Relaxed structures from a DFT study of Sc on Si's site next to Si on C's site in SiC (P63mc); 4H polytype

They can include metastable forms, forms that only their symmetry keeps from distorting, and reference structures, such as a clean host or a free molecule. Many lattices were held, and may come from another functional. Learned potentials proposed many of the starting structures, and made any amorphous part.

A supercell with the defect (47 C, 1 Sc and 48 Si atoms, net moment 1 μB), relaxed in HSE06:
96
Lattice="9.2337 5.3311 0 -9.2337 5.3311 0 0 5.3311 10.0772" pbc="T T T"
Si 4.619 2.666 0
Si 1.538 7.999 0.001
Si -1.538 2.664 1.767
C 1.63 2.667 1.883
C 6.113 5.249 1.892
C -6.151 5.328 1.886
C 3.075 5.328 1.885
C -3.123 5.412 1.892
C 0.047 5.413 1.891
C -4.614 7.995 1.894
C -1.538 8.002 1.895
C 1.538 7.996 1.894
C 4.528 7.998 1.884
C 0.043 10.58 1.891
Si 0.219 1.653 2.544
Si -4.62 4.443 2.517
Si 1.545 4.443 2.516
Si 4.586 4.407 2.522
Si -1.537 4.691 2.546
Si 5.94 6.983 2.546
Si -6.11 7.097 2.517
Si 3.036 7.097 2.517
Si -3.088 7.154 2.533
Si 0.012 7.155 2.533
Si 1.572 9.738 2.522
Si -1.537 9.765 2.532
C 1.543 4.437 4.407
C -1.537 4.475 4.427
C -6.149 7.098 4.408
C -3.073 7.121 4.441
C -0.002 7.121 4.44
C 3.075 7.097 4.408
C 6.128 7.097 4.421
C -4.624 9.767 4.417
C -1.537 9.773 4.439
C 1.55 9.767 4.416
C 4.617 9.768 4.407
C 0.031 12.428 4.42
Si -3.093 5.334 5.036
Si 0.017 5.334 5.035
Si 3.075 5.328 5.04
Si -7.678 7.996 5.04
Si -4.629 7.994 5.035
Si 1.554 7.994 5.035
Si 4.603 7.996 5.041
Si 7.696 7.998 4.994
Si -3.088 10.663 5.037
Si 0.013 10.663 5.036
Si 3.083 10.659 5.04
Si -1.538 8.002 5.088
C 0.028 5.308 6.906
C -4.652 7.989 6.908
C 1.576 7.989 6.907
C 4.613 7.998 6.917
C 6.129 10.639 6.906
C -6.157 10.663 6.927
C -3.089 10.694 6.906
C 0.012 10.695 6.905
C 3.08 10.663 6.927
C -1.538 13.327 6.898
C 1.544 13.33 6.917
C -1.538 7.998 7.046
Si -1.539 6.077 7.532
Si -3.205 8.959 7.538
Si 0.129 8.96 7.537
Si 1.542 6.221 7.562
Si -6.177 8.893 7.567
Si 3.099 8.893 7.566
Si 6.15 8.864 7.554
Si -4.632 11.569 7.562
Si -1.539 11.557 7.55
Si 1.554 11.57 7.562
Si 4.614 11.551 7.562
Si 0.005 14.196 7.554
Sc -1.537 8.001 9.323
C -1.538 5.931 9.389
C 6.141 8.835 9.446
C -3.329 9.033 9.392
C 0.255 9.035 9.389
C -1.538 11.545 9.447
C -4.652 11.591 9.45
C 1.576 11.594 9.45
C 0.015 14.168 9.446
C 1.527 6.227 9.454
C -6.206 8.899 9.453
C 3.129 8.898 9.451
C 4.629 11.557 9.453
Si 1.598 8.016 10.068
Si 6.143 10.601 10.07
Si -6.162 10.667 10.069
Si -3.12 10.708 10.069
Si 0.046 10.71 10.069
Si 3.087 10.667 10.068
Si -1.537 13.321 10.07
Si 4.56 13.346 10.069
Si 0.014 15.934 10.07

A supercell with the defect (47 C, 1 Sc and 48 Si atoms, net moment 1 μB), relaxed in PBEsol:
96
Lattice="9.2337 5.3311 0 -9.2337 5.3311 0 0 5.3311 10.0772" pbc="T T T"
Si 6.14 5.273 -0.001
Si -4.614 7.997 0.003
Si 1.538 7.999 0.004
Si -1.538 2.662 1.699
C 1.627 2.668 1.885
C 6.115 5.249 1.895
C -6.152 5.328 1.887
C 3.076 5.328 1.886
C -3.123 5.409 1.894
C 0.047 5.412 1.894
C -4.614 7.994 1.895
C -1.538 8.001 1.895
C 1.538 7.996 1.896
C 4.531 7.999 1.886
C 0.041 10.582 1.894
Si 0.205 1.661 2.543
Si -4.62 4.442 2.517
Si 1.545 4.443 2.516
Si 4.586 4.408 2.524
Si -1.536 4.675 2.544
Si 5.954 6.991 2.545
Si -6.112 7.096 2.519
Si 3.038 7.096 2.519
Si -3.086 7.153 2.534
Si 0.011 7.154 2.535
Si 1.572 9.739 2.524
Si -1.538 9.766 2.532
C 1.544 4.437 4.407
C -1.537 4.472 4.427
C -6.15 7.098 4.409
C -3.072 7.12 4.441
C -0.002 7.121 4.44
C 3.076 7.097 4.409
C 6.131 7.1 4.421
C -4.624 9.767 4.418
C -1.537 9.773 4.438
C 1.55 9.767 4.417
C 4.616 9.768 4.407
C 0.029 12.431 4.421
Si -3.093 5.333 5.034
Si 0.018 5.333 5.034
Si 3.076 5.329 5.042
Si -7.679 7.997 5.041
Si -4.629 7.994 5.035
Si 1.554 7.994 5.035
Si 4.604 7.996 5.041
Si 7.696 7.998 4.993
Si -3.088 10.665 5.036
Si 0.013 10.665 5.035
Si 3.083 10.66 5.042
Si -1.538 8.002 5.085
C 0.029 5.307 6.906
C -4.654 7.988 6.909
C 1.578 7.988 6.908
C 4.613 7.998 6.918
C 6.127 10.638 6.906
C -6.157 10.663 6.929
C -3.088 10.696 6.907
C 0.011 10.697 6.905
C 3.08 10.663 6.928
C -1.539 13.328 6.899
C 1.543 13.331 6.918
C -1.538 7.998 7.04
Si -1.539 6.076 7.528
Si -3.207 8.96 7.534
Si 0.131 8.962 7.533
Si 1.542 6.221 7.564
Si -6.178 8.893 7.569
Si 3.099 8.893 7.569
Si 6.15 8.864 7.556
Si -4.632 11.57 7.564
Si -1.539 11.559 7.553
Si 1.554 11.57 7.564
Si 4.613 11.551 7.564
Si 0.004 14.196 7.556
Sc -1.537 8.003 9.276
C -1.538 5.937 9.396
C 6.142 8.837 9.447
C -3.324 9.03 9.397
C 0.251 9.032 9.394
C -1.537 11.546 9.45
C 0.014 14.171 9.447
C 1.528 6.226 9.456
C -6.203 8.898 9.455
C 3.127 8.897 9.453
C -4.65 11.589 9.451
C 1.575 11.593 9.451
C 4.627 11.556 9.456
Si 1.596 8.011 10.073
Si -6.16 10.666 10.071
Si -3.116 10.708 10.075
Si 0.042 10.711 10.074
Si 3.085 10.665 10.07
Si -1.537 13.323 10.072
Si 4.562 13.342 10.075
Si 0.017 15.937 10.076

A supercell with the defect (47 C, 1 Sc and 48 Si atoms, net moment 1 μB), relaxed in RPBE:
96
Lattice="9.2337 5.3311 0 -9.2337 5.3311 0 0 5.3311 10.0772" pbc="T T T"
Si -4.614 7.997 0.003
Si 1.538 7.999 0.003
Si -1.538 2.663 1.728
C 1.628 2.669 1.884
C 6.115 5.249 1.893
C -6.152 5.327 1.887
C 3.076 5.328 1.885
C -3.123 5.409 1.893
C 0.048 5.412 1.892
C -4.614 7.994 1.895
C -1.538 8.001 1.895
C 1.538 7.996 1.895
C 4.53 7.999 1.885
C 0.041 10.581 1.893
Si 0.21 1.659 2.543
Si -4.62 4.442 2.517
Si 1.545 4.443 2.516
Si 4.586 4.408 2.524
Si -1.536 4.68 2.545
Si 5.949 6.988 2.545
Si -6.112 7.096 2.519
Si 3.038 7.096 2.519
Si -3.086 7.153 2.535
Si 0.011 7.155 2.535
Si 1.572 9.739 2.524
Si -1.537 9.766 2.533
C 1.543 4.437 4.406
C -1.537 4.473 4.427
C -6.149 7.097 4.408
C -3.072 7.121 4.441
C -0.002 7.121 4.44
C 3.076 7.097 4.408
C 6.131 7.099 4.421
C -4.624 9.767 4.418
C -1.537 9.773 4.438
C 1.55 9.767 4.417
C 4.616 9.768 4.406
C 0.029 12.43 4.421
Si -3.093 5.334 5.034
Si 0.018 5.334 5.034
Si 3.075 5.329 5.041
Si -7.679 7.997 5.04
Si -4.629 7.994 5.035
Si 1.554 7.994 5.034
Si 4.604 7.996 5.04
Si 7.696 7.998 4.992
Si -3.088 10.664 5.036
Si 0.013 10.664 5.035
Si 3.083 10.66 5.041
Si -1.538 8.002 5.086
C 0.03 5.308 6.905
C -4.654 7.988 6.908
C 1.578 7.988 6.907
C 4.613 7.998 6.917
C 6.127 10.638 6.905
C -6.157 10.663 6.928
C -3.087 10.696 6.906
C 0.01 10.697 6.904
C 3.08 10.663 6.928
C -1.539 13.328 6.897
C 1.543 13.33 6.917
C -1.538 7.998 7.039
Si -1.539 6.077 7.528
Si -3.206 8.959 7.534
Si 0.13 8.961 7.533
Si 1.542 6.221 7.564
Si -6.177 8.893 7.568
Si 3.099 8.893 7.568
Si 6.151 8.864 7.556
Si -4.632 11.569 7.564
Si -1.539 11.558 7.552
Si 1.554 11.57 7.564
Si 4.613 11.551 7.564
Si 0.004 14.196 7.556
Sc -1.537 8.002 9.302
C -1.538 5.932 9.394
C 6.142 8.836 9.446
C -3.329 9.033 9.396
C 0.255 9.035 9.393
C -1.537 11.545 9.449
C 0.014 14.169 9.446
C 1.527 6.227 9.455
C -6.205 8.898 9.454
C 3.128 8.897 9.452
C -4.652 11.59 9.45
C 1.576 11.593 9.45
C 4.629 11.557 9.455
Si 1.598 8.012 10.072
Si 6.141 10.603 10.074
Si -6.161 10.667 10.07
Si -3.118 10.709 10.073
Si 0.043 10.711 10.073
Si 3.086 10.666 10.069
Si -1.537 13.322 10.071
Si 4.561 13.343 10.073
Si 0.017 15.935 10.074

A supercell with the defect (47 C, 1 Sc and 48 Si atoms, net moment 1 μB), relaxed in r2SCAN:
96
Lattice="9.2337 5.3311 0 -9.2337 5.3311 0 0 5.3311 10.0772" pbc="T T T"
Si -4.614 7.996 0.002
Si 1.538 7.997 0.002
Si -1.538 2.669 1.76
C 1.631 2.667 1.882
C -6.152 5.329 1.885
C 3.076 5.329 1.884
C 6.115 5.252 1.89
C -3.122 5.413 1.89
C 0.047 5.413 1.891
C -4.613 7.996 1.893
C -1.538 8.002 1.893
C 1.537 7.996 1.893
C 4.527 7.998 1.882
C 0.043 10.583 1.89
Si 0.213 1.657 2.54
Si -4.621 4.444 2.516
Si 1.545 4.445 2.516
Si 4.587 4.409 2.52
Si -1.538 4.688 2.548
Si 5.945 6.988 2.54
Si -6.111 7.098 2.516
Si 3.035 7.098 2.516
Si -3.088 7.155 2.531
Si 0.013 7.155 2.531
Si 1.571 9.74 2.521
Si -1.538 9.766 2.53
C 1.542 4.439 4.406
C -1.538 4.478 4.43
C -6.149 7.1 4.408
C -3.074 7.122 4.44
C -0.002 7.122 4.44
C 3.073 7.1 4.408
C 6.129 7.098 4.42
C -4.625 9.768 4.416
C -1.538 9.774 4.438
C 1.549 9.768 4.416
C 4.616 9.77 4.406
C 0.029 12.429 4.419
Si -3.093 5.335 5.037
Si 0.017 5.335 5.037
Si 3.075 5.329 5.04
Si -7.679 7.997 5.04
Si -4.629 7.995 5.036
Si 1.553 7.995 5.036
Si 4.603 7.997 5.04
Si 7.696 7.999 4.994
Si -3.089 10.663 5.036
Si 0.013 10.663 5.036
Si 3.082 10.66 5.04
Si -1.538 8.002 5.086
C 0.028 5.307 6.907
C -4.652 7.99 6.909
C 1.576 7.99 6.909
C 4.614 7.998 6.916
C 6.129 10.639 6.907
C -6.157 10.663 6.927
C -3.089 10.694 6.907
C 0.014 10.694 6.906
C 3.081 10.663 6.927
C -1.538 13.326 6.898
C 1.544 13.329 6.916
C -1.538 7.998 7.044
Si -1.538 6.075 7.534
Si -3.202 8.957 7.539
Si 0.127 8.957 7.539
Si 1.543 6.22 7.563
Si -6.177 8.891 7.567
Si 3.101 8.891 7.567
Si 6.151 8.862 7.555
Si -4.632 11.569 7.564
Si -1.538 11.555 7.551
Si 1.556 11.569 7.564
Si 4.615 11.551 7.563
Si 0.007 14.193 7.555
Sc -1.538 7.996 9.331
C -1.538 5.927 9.388
C 6.143 8.834 9.446
C -3.329 9.033 9.392
C 0.254 9.033 9.392
C -1.538 11.542 9.447
C 0.015 14.165 9.446
C 1.529 6.226 9.454
C -6.207 8.897 9.452
C 3.132 8.897 9.452
C -4.652 11.59 9.45
C 1.576 11.59 9.45
C 4.629 11.557 9.454
Si 1.598 8.015 10.071
Si 6.145 10.602 10.072
Si -6.163 10.667 10.07
Si -3.12 10.706 10.072
Si 0.044 10.707 10.072
Si 3.087 10.667 10.07
Si -1.538 13.32 10.072
Si 4.56 13.346 10.071
Si 0.013 15.933 10.072
